Relaxed structures: Ni3Sn2 with Au on 6 of 12 Ni sites and Zn on 2 of 8 Sn sites

The cell and atoms relaxed within their starting symmetry. The learned potential PET-MAD chose the sites of any additives.

The crystal (Au6Ni6Sn6Zn2), relaxed in r2SCAN:
{"group": "Pm", "cell": {"a": 7.425, "b": 5.449, "c": 8.422, "beta": 90.31}, "sites": [["Au", "2c", 0.2345, 0.2506, 0.6443], ["Au", "2c", 0.2554, 0.2503, 0.1098], ["Au", "2c", 0.747, 0.2492, 0.8755], ["Ni", "1a", 0.4192, 0, 0.871], ["Ni", "1a", 0.9051, 0, 0.6294], ["Ni", "1b", 0.116, 0.5, 0.3758], ["Ni", "1b", 0.583, 0.5, 0.1246], ["Ni", "2c", 0.7568, 0.2509, 0.3733], ["Sn", "1a", 0.0599, 0, 0.3585], ["Sn", "1a", 0.5702, 0, 0.5867], ["Sn", "1a", 0.6034, 0, 0.1475], ["Sn", "1b", 0.4589, 0.5, 0.4039], ["Sn", "1b", 0.8906, 0.5, 0.6121], ["Sn", "1b", 0.9187, 0.5, 0.1321], ["Zn", "1a", 0.0733, 0, 0.8852], ["Zn", "1b", 0.4142, 0.5, 0.8677]]}
